Relaxed structures: Hg0.6875Cd0.3125Te/Hg0.375Cd0.625S0.3125Te0.6875 on CdTe(001)

Each layer is strained to the substrate's lattice, and an alloy is one quasirandom cell.

A superlattice of the two layers (Cd21Hg27S6Te42), relaxed in r2SCAN:
96
Lattice="9.232 0 0 0 9.232 0 0 0 37.6628" pbc="T T T"
Hg 9.224 0.072 0.847
Hg 0.001 4.551 0.834
Hg 4.62 4.58 0.932
Cd 4.625 0.031 0.987
Te 2.272 0.029 2.52
Te 6.961 0.029 2.537
Te 2.279 4.594 2.505
Te 6.955 4.593 2.508
Hg 2.276 6.922 4.1
Hg 6.953 6.918 4.109
Hg 2.296 2.317 4.165
Hg 6.933 2.321 4.175
Te 4.613 6.92 5.712
Te 0.001 2.313 5.799
Te 4.612 2.314 5.775
Te 0.001 6.924 5.772
Hg 0 4.627 7.401
Cd 4.616 4.636 7.371
Hg 4.615 9.212 7.366
Hg 9.229 9.226 7.396
Te 2.32 4.624 9.009
Te 6.909 4.62 9.013
Te 2.314 9.225 9.009
Te 6.915 9.23 9.016
Hg 2.307 2.307 10.625
Cd 6.925 2.311 10.624
Cd 2.309 6.922 10.629
Cd 6.917 6.923 10.63
Te 4.62 2.303 12.248
Te 4.611 6.931 12.247
Te 9.231 6.924 12.237
Te 9.229 2.31 12.257
Cd 4.604 0.002 13.865
Hg 0.001 4.626 13.881
Hg 4.608 4.613 13.866
Hg 9.231 9.224 13.877
Te 2.313 4.629 15.506
Te 6.912 4.629 15.493
Te 2.313 9.218 15.5
Te 6.906 9.217 15.483
Hg 2.291 2.304 17.102
Hg 6.933 2.302 17.079
Hg 6.863 6.928 17.135
Hg 2.359 6.926 17.155
Te 4.622 2.305 18.726
Te 9.218 2.3 18.718
Te 9.218 6.921 18.695
Te 4.62 6.928 18.849
Cd 9.195 4.624 20.305
Hg 9.2 9.21 20.322
Cd 4.627 0.064 20.417
Cd 4.634 4.554 20.409
Te 2.251 4.578 21.919
Te 2.264 0.017 21.97
Te 6.955 0.025 22.026
Te 6.964 4.582 22.007
Cd 2.253 6.89 23.498
Hg 2.077 2.31 23.605
Cd 6.941 6.913 23.586
Hg 7.125 2.302 23.71
Te 4.571 2.383 24.999
Te 4.565 6.857 25.084
S 0.03 2.293 25.179
Te 0.021 6.956 25.2
Hg 4.481 0.045 26.471
Hg 0.115 4.493 26.505
Hg 0.125 0.163 26.778
Cd 4.607 4.577 26.752
S 6.919 4.545 27.874
Te 6.866 0.038 28.021
S 2.366 0.053 28.015
S 2.345 4.566 27.968
Cd 2.356 6.905 29.126
Cd 6.9 6.69 29.234
Cd 2.469 2.334 29.281
Cd 6.763 2.514 29.398
Te 0.031 2.358 30.715
Te 0.039 6.877 30.721
S 4.586 2.359 30.762
Te 4.595 6.897 30.837
Hg 9.207 0.003 32.245
Cd 4.625 0.21 32.185
Cd 4.575 4.43 32.285
Cd 0.046 4.613 32.371
Te 2.317 0.064 33.839
Te 6.906 0.069 33.858
Te 6.915 4.547 33.883
Te 2.327 4.55 33.972
Cd 6.876 6.928 35.371
Cd 2.356 6.963 35.4
Hg 2.095 2.25 35.614
Hg 7.124 2.297 35.608
Te 9.224 6.936 36.945
Te 4.617 2.285 36.999
S 9.224 2.302 37.095
Te 4.625 6.948 37.053
